Relaxed structures: amorphous SiO2/HfO2 with an oxide layer of 50% Mg and 50% Pm

Each slab has the added oxide between SiO2 below and HfO2 above. Learned potentials melted, quenched and relaxed it. DFT then relaxed only its middle, for up to 12 steps.

A slab (Hf24Mg4O106Pm4Si24), relaxed in r2SCAN:
162
Lattice="10.5 0 0 0 10.5 0 0 0 29" pbc="T T F"
O 6.786 10.088 5.386
O 1.712 0.873 5.514
O 9.535 0.22 5.591
O 4.285 0.281 5.579
O 4.627 8.132 5.645
O 7.779 2.079 5.945
O 3.583 2.873 5.938
O 4.343 5.45 5.893
O 2.183 6.984 5.96
Si 5.308 9.598 5.996
Si 8.001 0.454 6.124
Si 3.167 1.306 6.146
Si 0.483 0.132 6.326
O 9.868 6.897 6.27
Si 3.774 6.914 6.357
O 8.024 4.979 6.537
O 0.832 9.074 6.599
Si 4.42 4.039 6.72
Si 0.841 7.464 6.748
Si 7.532 3.424 6.869
O 5.934 3.531 6.927
Si 8.569 6.41 7.159
O 7.524 7.674 7.401
O 5.565 9.463 7.593
O 7.997 10.326 7.653
O 0.487 0.898 7.772
O 3.092 1.121 7.752
O 3.866 6.94 8.001
O 8.294 2.97 8.22
O 3.903 4.361 8.235
Si 7.041 9.083 8.155
O 1.005 6.893 8.272
Si 1.804 0.98 8.717
O 9.058 6.115 8.67
Si 3.947 5.738 9.108
O 1.853 9.951 9.335
Si 10.349 6.731 9.41
O 5.461 5.974 9.787
O 6.872 9.028 9.782
O 1.765 1.996 9.938
Si 8.295 2.824 9.887
O 4.181 9.205 10.242
O 7.854 1.292 10.291
O 2.989 5.755 10.331
O 9.721 8.014 10.269
O 9.645 3.348 10.482
O 0.558 5.854 10.582
Mg 8.5 10.06 10.648
O 7.032 3.633 10.692
Si 2.623 9.477 10.665
O 4.26 1.887 10.761
Si 5.605 9.08 10.939
Si 2.775 1.787 11.239
Si 6.173 6.26 11.205
O 7.778 6.521 11.173
O 1.987 8.081 11.183
Mg 6.02 1.585 11.315
Si 1.951 6.456 11.323
Si 8.974 7.513 11.742
O 2.487 0.183 11.752
O 5.605 7.69 11.811
Mg 9.919 4.571 11.889
O 6.027 10.21 11.963
O 8.453 8.949 12.236
O 2.26 2.846 12.337
Si 6.848 3.851 12.352
O 5.819 5.19 12.389
O 9.93 6.644 12.664
O 2.252 5.968 12.78
O 6.29 2.53 12.977
O 8.247 4.33 13.008
O 0.206 3.942 13.586
Si 1.621 3.142 13.807
Pm 6.849 9.224 14.033
O 1.592 1.742 14.627
Pm 4.122 6.137 14.574
Pm 0.75 6.253 14.552
O 2.53 4.177 14.741
O 8.451 7.756 14.733
O 2.537 7.706 14.815
Hf 8.808 3.89 14.95
O 5.588 7.844 15.258
Pm 2.031 9.847 15.419
O 9.075 2.057 15.472
O 9.552 10.005 15.599
O 3.868 0.488 15.749
O 7.092 4.319 15.671
O 7.093 0.324 15.755
Mg 2.964 2.471 15.867
Si 9.124 8.437 15.993
O 10.206 4.796 16.102
Si 8.633 0.726 16.218
O 0.115 7.848 16.273
O 4.729 2.854 16.42
O 4.689 5.853 16.794
Hf 5.416 0.936 16.918
O 8.032 8.491 17.217
Hf 5.892 4.186 17.331
Hf 5.881 7.533 17.272
O 1.924 2.773 17.545
O 2.051 5.974 17.643
O 2.373 9.196 17.594
O 6.796 2.366 17.745
O 8.87 0.737 17.82
O 7.087 5.933 17.759
O 5.415 9.495 17.781
Hf 0.709 4.397 17.87
Hf 0.934 7.773 18.223
O 4.405 1.018 18.688
O 9.557 3.673 18.714
O 10.186 6.189 18.656
O 4.425 4.092 18.94
O 4.577 7.487 18.928
O 10.197 9.059 18.993
Hf 8.332 9.393 19.149
Hf 3.634 9.54 19.102
Hf 8.164 2.313 19.167
Hf 3.034 2.405 19.217
Hf 3.425 5.846 19.151
Hf 8.365 5.75 19.258
O 2.21 0.598 19.744
O 7.224 4.093 19.717
O 1.911 4.219 19.706
O 7.51 7.614 19.701
O 7.343 0.545 19.796
O 2.178 7.625 19.765
O 3.275 2.371 21.357
O 8.526 2.367 21.353
O 3.275 5.87 21.356
O 8.524 5.866 21.354
O 3.275 9.368 21.356
O 8.524 9.365 21.354
O 5.996 5.866 21.549
O 5.995 9.367 21.549
O 0.746 2.367 21.552
O 5.997 2.366 21.551
O 0.747 5.869 21.551
O 0.747 9.369 21.552
Hf 1.859 0.618 21.84
Hf 7.109 0.617 21.836
Hf 1.859 4.12 21.84
Hf 7.11 4.117 21.836
Hf 1.861 7.619 21.839
Hf 7.109 7.617 21.837
Hf 4.524 2.367 22.941
Hf 9.772 2.366 22.94
Hf 4.523 5.866 22.94
Hf 9.772 5.866 22.939
Hf 4.523 9.366 22.941
Hf 9.773 9.366 22.94
O 3.225 0.62 23.314
O 8.475 0.619 23.311
O 3.225 4.123 23.316
O 8.475 4.118 23.312
O 3.226 7.62 23.315
O 8.475 7.617 23.311
O 0.417 0.616 23.364
O 5.668 0.616 23.362
O 0.416 4.117 23.362
O 5.668 4.116 23.362
O 0.417 7.617 23.364
O 5.669 7.616 23.36

A slab (Hf24Mg4O106Pm4Si24), relaxed in r2SCAN:
162
Lattice="10.5 0 0 0 10.5 0 0 0 29" pbc="T T F"
O 10.209 9.089 5.476
O 5.078 9.391 5.542
O 7.659 10.104 5.467
O 9.969 1.146 5.564
O 5.818 1.536 5.581
O 4.571 6.675 5.658
O 2.568 8.235 5.677
O 1.618 2.688 5.827
Si 6.171 0 6.043
O 4.926 4.071 6.028
Si 9.177 10.267 5.997
O 2.42 5.132 6.068
Si 4.148 8.184 6.131
O 7.561 3.459 6.216
Si 1.2 8.951 6.191
O 1.77 10.483 6.203
Si 0.911 1.338 6.333
Si 6.017 2.934 6.421
Si 4.015 5.354 6.446
Si 1.333 4.062 6.662
O 10.188 4.301 6.668
Si 8.727 3.839 7.306
O 0.701 8.116 7.495
O 9.097 10.41 7.637
O 6.209 0.022 7.673
O 4.386 8.223 7.754
O 0.667 1.459 7.933
O 5.759 2.565 7.992
O 4.184 5.686 8.055
O 1.819 3.884 8.183
O 8.077 5.046 8.167
O 8.884 2.545 8.279
Si 9.695 1.157 8.523
Si 5.887 1.155 8.783
Si 4.749 7.035 8.814
O 6.361 6.863 9.024
Si 0.97 7.788 9.03
O 1.476 6.237 9.24
Si 7.185 5.552 9.492
O 4.46 1.02 9.551
Si 1.814 4.696 9.57
O 2.135 8.715 9.728
O 10.133 8.103 9.804
O 7.071 0.931 9.904
O 10.026 0.714 9.981
O 5.96 4.702 10.233
O 3.254 4.453 10.3
O 4.315 6.853 10.394
O 0.726 3.952 10.54
O 8.182 6.056 10.689
O 2.173 1.779 10.834
Si 3.607 1.061 10.914
Si 4.529 5.231 10.924
Mg 8.658 8.225 10.926
Si 7.25 0.143 11.341
Si 2.192 9.033 11.311
O 6.636 9.158 11.298
O 3.484 10.012 11.428
Si 10.22 0.448 11.524
Si 1.221 2.865 11.659
O 8.795 10.222 11.821
O 0.827 9.804 11.911
O 4.356 1.77 12.142
O 10.495 1.882 12.2
Si 8.334 6.097 12.369
O 2.411 7.888 12.405
O 6.852 1.232 12.453
O 4.473 5.266 12.514
O 9.481 7.253 12.532
Pm 5.036 8.007 12.725
O 1.79 3.623 12.929
O 6.935 6.717 12.929
O 8.658 4.731 13.104
Si 5.445 1.252 13.255
Mg 0.614 8.034 13.301
Mg 3.657 3.818 13.683
O 5.335 10.266 13.893
O 5.308 2.53 14.219
Pm 10.269 4.308 14.591
O 5.223 7.803 15.022
O 0.869 8.155 15.204
Pm 7.089 6.125 15.298
O 2.606 3.76 15.4
O 2.702 1.043 15.546
O 0.279 2.42 15.546
O 7.972 8.348 15.482
Hf 6.311 9.534 15.714
O 9.511 6.085 15.817
O 7.206 0.929 15.893
Si 1.846 2.322 15.851
O 8.001 3.906 15.858
Hf 6.272 2.831 15.974
O 5.188 4.67 16.006
Hf 9.809 7.98 16.361
Pm 3.281 7.979 16.611
O 4.778 9.721 16.96
O 4.696 2.357 17.23
Hf 3.627 4.209 17.262
Mg 3.467 0.679 17.386
O 2.08 2.645 17.524
O 2.529 5.917 17.489
O 7.319 5.916 17.609
O 2.224 9.607 17.646
O 7.14 9.518 17.652
O 9.825 9.954 17.692
Hf 8.258 0.731 17.782
O 7.105 2.616 17.85
Hf 8.453 4.235 17.963
O 0.045 7.518 18.167
O 9.533 2.261 18.351
O 4.795 7.561 18.478
O 10.279 4.671 18.597
O 4.829 4.354 18.922
Hf 0.879 9.447 18.994
Hf 5.727 9.364 19.04
Hf 0.805 2.69 19.143
Hf 1.203 6.073 19.06
O 4.608 0.658 19.213
Hf 5.631 2.358 19.217
Hf 6.065 6.125 19.158
O 1.517 0.842 19.588
O 7.214 0.782 19.571
O 2.064 4.258 19.654
O 7.376 4.378 19.667
O 2.002 7.833 19.697
O 7.034 7.828 19.718
O 0.738 2.556 21.266
O 5.989 2.558 21.27
O 0.743 6.059 21.269
O 5.991 6.056 21.269
O 0.741 9.56 21.269
O 5.991 9.559 21.271
O 3.266 2.558 21.468
O 8.517 2.557 21.466
O 3.27 6.056 21.467
O 8.519 6.057 21.464
O 3.269 9.558 21.467
O 8.518 9.557 21.473
Hf 2.156 0.806 21.752
Hf 7.406 0.807 21.756
Hf 2.156 4.307 21.753
Hf 7.405 4.307 21.753
Hf 2.158 7.807 21.753
Hf 7.407 7.807 21.755
Hf 4.741 2.557 22.857
Hf 9.993 2.556 22.854
Hf 4.744 6.055 22.856
Hf 9.992 6.056 22.854
Hf 4.743 9.557 22.856
Hf 9.995 9.556 22.857
O 0.791 0.808 23.226
O 6.039 0.809 23.228
O 0.788 4.306 23.224
O 6.039 4.306 23.226
O 0.79 7.808 23.225
O 6.04 7.805 23.227
O 3.598 0.807 23.279
O 8.849 0.809 23.281
O 3.597 4.308 23.282
O 8.847 4.307 23.277
O 3.599 7.808 23.278
O 8.849 7.804 23.281

A slab (Hf24Mg4O106Pm4Si24), relaxed in r2SCAN:
162
Lattice="10.5 0 0 0 10.5 0 0 0 29" pbc="T T F"
O 7.376 3.233 5.085
O 6.539 0.26 5.494
Si 7.037 1.801 5.871
O 9.09 5.178 5.986
O 6.461 5.6 6.04
Si 7.638 4.477 6.126
O 8.537 1.467 6.398
O 4.227 7.091 6.499
O 10.352 9.984 6.455
O 5.668 2.308 6.61
O 6.605 8.215 6.558
O 0.634 2.072 6.679
O 10.481 7.232 6.714
Si 6.073 9.755 6.71
O 4.453 9.65 6.847
Si 5.798 6.813 6.869
Si 9.944 0.983 6.985
O 2.06 8.692 6.981
O 3.15 3.108 7.076
O 0.946 4.693 7.087
Si 10.15 5.696 7.111
Si 0.469 8.68 7.231
Si 3.575 8.362 7.317
Si 1.544 3.213 7.417
O 7.687 3.846 7.624
Si 4.573 2.698 7.736
O 6.627 10.364 8.126
O 5.784 6.479 8.476
O 9.738 0.863 8.585
O 9.519 5.755 8.604
O 4.537 1.378 8.692
O 5.279 3.87 8.651
O 0.088 8.867 8.813
O 3.736 7.984 8.906
O 1.504 2.949 9.004
Si 6.876 3.673 9.009
Si 5.978 0.838 9.258
O 6.934 2.123 9.562
Si 0.266 1.85 9.685
Si 4.893 7.13 9.676
Si 8.664 5.882 9.934
O 8.403 7.477 9.861
O 7.448 4.799 10.042
Si 9.693 8.457 10.083
O 9.696 2.787 10.365
O 5.339 0.192 10.611
O 5.793 8.126 10.601
O 1.158 0.942 10.74
O 4.292 6.025 10.655
O 9.016 9.737 10.823
O 9.555 5.599 11.267
O 1.791 6.132 11.29
O 0.187 7.925 11.254
Si 5.643 9.394 11.574
Si 3.229 5.647 11.83
Mg 9.574 3.695 11.959
Pm 3.349 1.153 12.09
Si 0.368 6.329 12.076
Mg 0.543 10.097 12.095
O 3.453 4.114 12.264
Si 8.41 9.408 12.339
O 6.908 9.947 12.379
O 4.419 9.343 12.582
O 8.209 7.825 12.659
O 0.589 4.726 12.881
O 2.175 10.127 13.148
O 3.476 6.544 13.221
O 9.435 10.222 13.233
O 4.901 1.963 13.53
O 10.497 7.025 13.542
O 9.948 2.636 13.583
Si 8.887 7.093 13.971
Hf 3.22 8.437 14.039
Si 0.498 3.735 14.158
O 8.343 5.588 14.18
Pm 4.144 4.306 14.43
Mg 9.136 1.103 14.566
Si 5.99 1.988 14.75
O 1.964 3.285 14.747
O 6.71 3.48 14.72
O 6.934 0.698 14.934
O 8.645 8.131 15.193
O 4.597 8.22 15.405
O 10.376 4.395 15.526
O 1.829 8.782 15.518
O 0.192 0.514 15.665
Hf 8.288 4.278 15.845
O 4.981 2.297 16.024
O 3.116 5.376 16.089
O 8.763 2.28 16.18
Pm 6.61 9.213 16.171
Si 1.48 10.206 16.223
O 2.742 0.658 16.547
Hf 1.675 4.039 16.774
O 8.078 6.161 16.758
Mg 3.975 6.953 17.135
Pm 9.842 7.64 17.167
Hf 9.784 1.244 17.499
O 8.531 9.758 17.492
Hf 4.183 1.554 17.607
O 0.811 5.602 17.634
O 0.794 9.831 17.705
O 0.615 2.617 17.766
O 5.159 10.344 17.773
O 7.777 4.092 17.94
O 5.11 5.453 17.944
O 3.21 3.291 18.084
O 5.822 7.87 18.118
Hf 7.012 6.162 18.432
O 3.094 8.096 18.671
O 8.452 1.45 19.039
O 8.317 7.605 19.023
O 5.636 2.525 19.09
O 0.459 7.532 19.342
Hf 4.72 9.158 19.349
Hf 4.525 4.242 19.378
Hf 1.449 9.212 19.528
Hf 8.258 9.564 19.505
Hf 7.577 3.099 19.594
Hf 0.96 5.67 19.592
O 10.1 10.139 20.043
O 3.097 10.357 19.97
O 9.785 4.917 20.09
O 6.458 4.957 20.066
O 2.892 5.193 20.069
O 6.434 10.078 20.09
O 1.182 3.716 21.698
O 4.676 3.717 21.697
O 8.179 3.722 21.692
O 1.177 8.968 21.695
O 4.685 8.969 21.693
O 8.176 8.97 21.695
O 1.178 0.992 21.895
O 4.682 0.993 21.889
O 8.18 0.998 21.88
O 1.182 6.242 21.89
O 4.679 6.244 21.887
O 8.179 6.245 21.888
Hf 2.93 5.127 22.183
Hf 6.428 5.129 22.178
Hf 9.929 5.131 22.178
Hf 2.929 10.38 22.178
Hf 6.432 10.377 22.177
Hf 9.927 10.38 22.179
Hf 1.179 2.465 23.282
Hf 4.681 2.462 23.28
Hf 8.179 2.464 23.274
Hf 1.18 7.714 23.278
Hf 4.681 7.714 23.278
Hf 8.178 7.714 23.279
O 6.428 3.754 23.648
O 9.928 3.757 23.649
O 2.93 9.007 23.647
O 2.931 1.315 23.706
O 6.434 1.313 23.703
O 9.925 1.316 23.705
O 2.929 3.755 23.657
O 2.931 6.566 23.706
O 6.428 6.563 23.705
O 9.929 6.565 23.704
O 6.429 9.006 23.654
O 9.924 9.007 23.651

A slab (Hf24Mg4O106Pm4Si24), relaxed in r2SCAN:
162
Lattice="10.5 0 0 0 10.5 0 0 0 29" pbc="T T F"
O 6.931 1.698 5.276
O 6.355 4.455 5.505
O 7.755 9.486 5.5
O 8.863 3.273 5.625
O 6.727 7.056 5.775
Si 7.271 3.165 5.92
O 9.401 7.14 5.863
Si 6.895 0.259 6.077
O 0.881 2.665 6.113
O 5.298 10.439 6.08
O 4.234 6.1 6.19
Si 8.002 7.991 6.162
Si 5.842 5.8 6.321
O 1.516 6.285 6.329
O 3.029 1.208 6.697
O 3.01 3.944 6.72
Si 10.006 3.238 6.762
Si 2.876 5.554 6.913
Si 10.464 6.344 6.869
Si 2.219 2.569 7.032
O 10.113 4.796 7.208
Si 4.367 0.51 7.283
O 7.133 3.147 7.532
O 7.339 0.576 7.636
O 8.03 8.326 7.746
O 6.109 5.636 7.908
O 9.803 2.257 8.08
O 5.075 1.674 8.185
O 4.183 9.731 8.245
O 10.271 7.116 8.293
Si 6.678 1.872 8.403
O 2.779 5.827 8.513
O 1.797 2.549 8.611
Si 8.895 7.682 8.951
Si 6.379 6.339 9.316
Si 0.352 2.457 9.367
O 5.49 7.683 9.401
O 7.968 6.551 9.622
Si 4.325 8.825 9.581
O 2.971 7.986 9.947
O 7.026 2.008 9.952
Si 2.632 6.403 9.998
O 9.195 8.82 10.024
O 0.131 3.867 10.143
O 0.307 1.256 10.421
O 6.18 5.273 10.512
O 1.217 6.208 10.815
O 4.662 9.787 10.828
O 3.669 5.55 10.871
O 4.973 3.108 11.25
Si 6.409 2.334 11.424
Si 4.919 4.723 11.411
Si 0.672 4.68 11.46
Si 8.597 9.013 11.537
O 6.981 8.938 11.574
O 8.957 0.075 11.883
Si 0.097 0.5 11.866
O 0.902 9.653 11.974
Si 5.695 9.837 12.081
O 6.229 0.909 12.228
O 1.876 3.977 12.228
Mg 0.668 7.764 12.211
O 7.445 3.165 12.333
O 9.972 5.085 12.434
O 9.142 7.744 12.37
Pm 7.841 5.66 12.648
O 5.318 5.228 12.859
O 0.072 1.555 13.115
O 5.252 9.271 13.482
O 1.847 7.311 13.736
Pm 8.261 1.476 13.833
Pm 1.718 2.901 14.188
Pm 4.106 6.244 14.44
O 8.686 9.806 14.462
O 6.456 7.004 14.606
Mg 6.782 8.984 14.674
O 2.97 1.201 14.936
O 8.208 5.129 14.885
O 3.23 4.331 15.243
Si 1.407 7.888 15.17
O 6.712 0.893 15.399
O 1.006 9.495 15.473
O 5.685 4.832 15.722
Si 6.95 5.837 15.659
O 0.041 7.207 15.71
Mg 9.895 5.306 15.823
O 0.157 3.458 15.893
O 2.855 7.894 15.983
Hf 9.459 9.468 16.206
Hf 2.692 10.437 16.268
O 7.428 9.008 16.538
Hf 4.293 3.912 16.944
O 4.506 9.683 16.86
Hf 6.075 0.377 17.111
O 7.355 6.443 17.079
O 9.464 0.65 17.256
O 1.736 1.184 17.55
O 4.954 1.996 17.491
Hf 0.488 2.818 17.743
O 4.068 5.819 17.65
O 2.27 3.796 17.773
O 9.738 5.626 17.783
Hf 3.554 7.802 17.99
O 1.618 6.746 18.085
O 9.635 8.284 18.06
Hf 7.419 8.021 18.328
Si 0.044 6.958 18.354
O 8.993 2.994 18.508
O 6.074 4.183 18.455
O 2.389 9.332 18.511
O 5.482 7.797 18.61
O 7.325 10.096 18.727
Hf 8.703 1.035 19.231
Hf 2.266 5.088 19.418
Hf 5.397 5.716 19.39
Hf 2.059 0.468 19.495
Mg 5.272 2.6 19.523
Hf 9.082 4.777 19.527
O 0.469 4.052 19.568
O 0.201 1.291 19.813
O 3.942 4.182 19.792
O 7.404 6.425 19.812
O 3.645 1.434 19.932
O 10.403 6.601 19.936
O 3.519 6.794 19.918
O 7.103 1.879 19.97
O 1.914 0.201 21.562
O 5.417 0.202 21.562
O 8.912 0.196 21.559
O 8.918 5.445 21.558
O 1.909 5.45 21.56
O 5.415 5.452 21.557
O 5.414 2.728 21.748
O 5.414 7.978 21.749
O 1.915 2.727 21.751
O 8.914 2.721 21.754
O 1.914 7.976 21.752
O 8.916 7.973 21.751
Hf 0.165 1.608 22.043
Hf 3.664 1.611 22.043
Hf 7.163 1.608 22.044
Hf 0.164 6.856 22.044
Hf 3.663 6.862 22.041
Hf 7.163 6.86 22.039
Hf 1.914 4.194 23.142
Hf 5.414 4.195 23.139
Hf 8.914 4.193 23.143
Hf 1.915 9.444 23.144
Hf 5.415 9.445 23.142
Hf 8.914 9.442 23.142
O 0.162 0.233 23.514
O 3.664 0.236 23.514
O 7.165 0.235 23.518
O 0.162 5.484 23.519
O 3.662 5.486 23.51
O 7.164 5.487 23.51
O 0.166 3.043 23.569
O 3.665 3.045 23.569
O 7.161 3.046 23.569
O 0.165 8.293 23.57
O 3.665 8.294 23.57
O 7.163 8.294 23.566

A slab (Hf24Mg4O106Pm4Si24), relaxed in r2SCAN:
162
Lattice="10.5 0 0 0 10.5 0 0 0 29" pbc="T T F"
O 0.493 5.216 5.284
O 2.573 7.153 5.472
O 10.473 7.84 5.727
O 10.097 2.412 5.887
Si 1.056 6.641 5.909
O 5.292 7.533 5.992
O 3.752 9.564 6.024
O 7.954 8.522 6.137
Si 0.107 3.94 6.276
Si 3.743 7.962 6.324
O 7.368 5.939 6.352
O 5.491 1.182 6.49
Si 6.806 7.455 6.607
O 10.063 10.273 6.614
Si 9.496 8.738 6.679
O 2.925 1.389 6.763
Si 4.159 0.345 6.916
O 8.011 1.134 7.024
Si 9.605 1.288 6.996
O 1.523 3.655 6.98
O 6.892 3.44 7.144
O 9.396 4.462 7.214
Si 6.64 1.864 7.421
Si 7.82 4.749 7.377
O 1.114 6.364 7.501
Si 2.595 2.684 7.653
O 3.295 7.754 7.888
O 3.906 3.559 7.973
O 6.683 7.696 8.219
O 9.544 8.254 8.24
O 5.128 5.672 8.441
O 10.08 1.79 8.49
O 4.412 10.347 8.452
Si 2.109 6.927 8.633
O 7.615 5.301 8.895
O 6.284 1.548 8.987
O 2.072 2.208 9.09
Si 4.027 4.717 9.094
Si 6.416 6.373 9.103
O 0.808 10.245 9.384
Si 0.72 1.369 9.538
O 2.749 5.684 9.473
Si 10.472 8.836 9.484
Si 5.553 0.242 9.606
O 1.22 7.771 9.702
O 6.762 9.69 9.864
O 4.308 3.888 10.44
O 9.358 8.974 10.616
O 6.273 6.688 10.67
O 4.842 0.513 11.04
O 0.225 1.815 10.996
Si 7.91 9.624 11.036
O 8.152 0.559 11.653
Si 3.604 3.68 11.865
O 8.534 6.212 11.988
O 2.096 3.068 12.14
O 10.294 4.282 12.08
Si 7.094 6.97 12.081
O 7.372 8.581 12.157
Si 0.474 2.809 12.252
Mg 2.446 6.663 12.254
Si 4.705 0.895 12.618
O 3.474 5.081 12.629
O 0.585 6.869 12.568
O 4.425 2.521 12.669
Si 9.915 5.754 12.692
O 3.396 0.091 13.239
O 6.252 6.577 13.344
O 3.349 7.872 13.376
O 5.901 0.637 13.655
Pm 8.266 0.963 13.749
O 0.028 2.139 13.665
O 7.787 3.268 13.92
Si 3.359 9.246 14.198
O 9.809 5.676 14.324
Pm 2.927 3.77 14.694
O 5.102 4.213 14.743
O 9.774 9.882 14.657
Si 6.591 3.671 14.963
Pm 4.875 6.727 15.007
Pm 0.086 7.818 15.009
Mg 0.862 0.557 15.073
Mg 9.139 4.109 15.121
O 4.656 9.147 15.157
O 2.034 9.311 15.197
O 2.255 1.862 15.526
O 2.565 5.793 15.467
Mg 5.259 0.479 15.621
O 7.302 5.031 15.633
O 6.562 2.204 15.788
O 8.96 3.572 17.033
O 8.891 7.458 17.042
O 3.66 0.344 17.189
O 3.597 3.798 17.168
O 1.114 3.881 17.247
O 6.307 7.324 17.182
O 1.045 7.44 17.164
O 3.606 7.396 17.244
O 6.291 0.11 17.264
O 1.022 0.296 17.257
O 8.757 0.304 17.293
Hf 2.381 2.064 17.526
Hf 2.401 5.605 17.483
Hf 2.441 9.124 17.53
Hf 7.588 2.043 17.644
Hf 7.548 5.626 17.558
O 6.475 3.869 17.744
Hf 7.678 9.059 17.68
Hf 10.247 3.794 18.726
Hf 4.961 0.305 18.837
Hf 10.207 0.345 18.807
O 9.13 5.558 18.825
Hf 4.973 7.342 18.814
Hf 10.267 7.328 18.762
Hf 4.875 3.818 18.859
O 3.842 2.054 19.037
O 3.85 5.585 18.977
O 9.097 2.097 19.082
O 9.101 9.039 19.094
O 3.828 9.104 19.06
O 1.108 2.065 19.207
O 1.119 5.66 19.2
O 1.153 9.064 19.199
O 6.369 1.899 19.27
O 6.389 5.781 19.284
O 6.393 9.021 19.265
O 5.224 0.331 20.926
O 10.475 0.328 20.922
O 5.225 3.835 20.929
O 10.476 3.829 20.918
O 5.224 7.331 20.929
O 10.473 7.328 20.919
O 2.504 0.327 21.126
O 7.754 0.327 21.113
O 2.506 3.826 21.123
O 7.755 3.827 21.114
O 2.505 7.329 21.124
O 7.751 7.325 21.12
Hf 1.392 2.077 21.408
Hf 6.639 2.077 21.404
Hf 1.392 5.577 21.404
Hf 6.637 5.575 21.412
Hf 1.391 9.076 21.407
Hf 6.639 9.077 21.406
Hf 3.979 0.327 22.514
Hf 9.225 0.325 22.505
Hf 3.977 3.827 22.515
Hf 9.227 3.825 22.503
Hf 3.977 7.327 22.516
Hf 9.228 7.324 22.505
O 0.023 2.08 22.878
O 2.832 2.078 22.94
O 5.275 2.08 22.881
O 8.081 2.075 22.927
O 0.023 5.575 22.875
O 2.831 5.578 22.935
O 5.274 5.578 22.89
O 8.082 5.573 22.933
O 0.024 9.073 22.879
O 2.833 9.078 22.939
O 5.276 9.08 22.885
O 8.083 9.078 22.928

A slab (Hf24Mg4O106Pm4Si24), relaxed in r2SCAN:
162
Lattice="10.5 0 0 0 10.5 0 0 0 29" pbc="T T F"
O 1.396 0.926 5.442
O 4.021 1.155 5.484
O 2.792 8.955 5.489
O 6.609 2.054 5.638
O 0.823 3.657 5.748
Si 2.76 0.124 5.903
O 9.337 1.757 5.89
O 4.261 6.503 5.939
O 4.731 3.863 6.013
Si 0.438 2.083 6.132
Si 5.057 2.26 6.17
O 1.676 6.366 6.337
Si 2.963 7.455 6.32
O 9.622 5.495 6.549
Si 7.914 2.068 6.643
Si 0.707 5.04 6.686
Si 5.08 5.308 6.738
O 6.716 5.609 6.75
O 8.079 3.522 7.347
Si 8.201 5.135 7.319
O 2.84 0.066 7.522
O 0.707 1.94 7.714
O 7.493 1.018 7.833
O 5.08 1.998 7.783
O 3.342 8.028 7.797
O 5.368 9.921 8.097
O 1.086 4.467 8.198
O 4.499 5.243 8.267
Si 3.788 9.513 8.29
Si 6.01 0.874 8.512
O 8.447 5.785 8.776
Si 0.792 3.009 8.917
O 5.954 7.117 9.196
O 7.802 9.02 9.341
O 9.657 0.338 9.545
Si 4.927 5.948 9.628
O 9.865 2.94 9.685
O 3.592 9.709 9.893
O 5.696 0.855 10.123
O 1.878 3.013 10.11
O 3.642 6.683 10.206
Si 6.809 8.065 10.173
O 10.255 8.408 10.238
Si 9.066 9.509 10.265
Si 8.602 5.791 10.409
Si 9.501 1.596 10.515
O 5.498 4.905 10.749
Si 4.817 10.168 10.87
O 7.739 7.032 11.011
O 8.044 1.743 11.145
O 10.096 5.99 11.085
O 8.016 4.522 11.227
O 5.808 8.886 11.151
Si 0.123 7.535 11.532
Si 2.001 3.534 11.642
O 1.712 7.509 11.592
O 0.075 1.393 11.746
Si 2.986 6.574 11.65
O 8.639 9.727 11.757
Si 6.542 4.456 11.932
O 2.592 5.003 11.866
O 4.218 10.451 12.326
O 2.899 2.476 12.377
O 6.309 2.928 12.453
O 0.547 3.74 12.515
Si 7.519 1.868 12.674
O 3.924 6.867 12.883
Si 10.424 2.302 13.085
O 10.152 7.602 13.082
O 6.331 5.256 13.302
Mg 10.424 5.518 13.292
Hf 2.688 0.787 13.43
O 8.865 2.471 13.5
O 7.001 0.68 13.608
Mg 8.263 9.476 13.605
Mg 4.438 5.171 13.826
O 1.956 9.512 13.84
O 7.069 8.033 14.043
Pm 4.987 8.658 14.062
O 0.883 1.736 14.223
O 3.901 1.158 14.849
O 1.127 6.288 14.832
O 9.712 9.918 14.841
O 9.407 5.031 14.962
Hf 0.657 8.582 14.992
Mg 5.901 1.107 15.243
O 3.204 4.276 15.205
Pm 7.281 6.256 15.289
O 4.802 6.583 15.272
O 5.879 9.763 15.829
Si 10.402 5.905 15.905
Hf 3.039 6.157 16.078
O 2.433 8.098 16.142
O 5.57 2.804 16.215
O 9.613 7.324 16.16
Pm 10.097 1.222 16.346
Hf 3.416 2.529 16.344
O 1.653 1.856 16.97
O 0.501 9.591 17.095
O 0.709 5.373 17.199
O 8.051 0.151 17.382
O 7.208 5.212 17.405
O 3.949 0.035 17.453
O 4.052 5.465 17.602
Hf 5.729 9.536 17.817
Hf 5.663 3.83 17.979
O 7.279 7.953 17.997
Hf 9.155 8.959 17.957
Hf 2.521 9.295 17.985
O 3.813 2.938 18.225
O 4.387 8.174 18.456
O 9.834 1.931 18.552
O 6.863 2.725 18.933
O 2.031 7.409 18.89
O 9.564 7.315 18.996
Hf 7.732 6.182 19.081
Hf 8.008 1.159 19.206
Hf 0.57 5.989 19.206
Pm 1.564 2.048 19.288
Hf 3.838 6.434 19.296
O 6.273 10.393 19.502
O 9.328 4.951 19.648
O 5.794 5.374 19.61
O 9.239 9.968 19.65
O 2.155 10.352 19.603
O 2.304 4.952 19.699
O 0.625 1.015 21.311
O 4.135 1.015 21.313
O 7.624 1.016 21.314
O 0.629 6.266 21.311
O 4.133 6.264 21.312
O 7.627 6.266 21.312
O 0.629 3.735 21.5
O 4.131 3.734 21.502
O 7.633 3.736 21.504
O 0.625 8.986 21.514
O 4.128 8.986 21.511
O 7.623 8.985 21.513
Hf 2.381 4.849 21.789
Hf 9.38 4.85 21.79
Hf 5.881 4.852 21.789
Hf 2.376 10.097 21.795
Hf 5.876 10.102 21.8
Hf 9.373 10.098 21.797
Hf 0.627 2.263 22.894
Hf 4.129 2.263 22.896
Hf 7.629 2.264 22.898
Hf 0.625 7.509 22.9
Hf 4.127 7.51 22.9
Hf 7.623 7.51 22.901
O 2.377 0.963 23.267
O 5.877 0.967 23.277
O 9.374 0.964 23.27
O 2.378 3.405 23.314
O 5.879 3.41 23.315
O 9.381 3.408 23.32
O 2.376 6.21 23.267
O 5.878 6.212 23.271
O 9.377 6.212 23.269
O 2.377 8.653 23.323
O 5.874 8.657 23.329
O 9.373 8.654 23.325
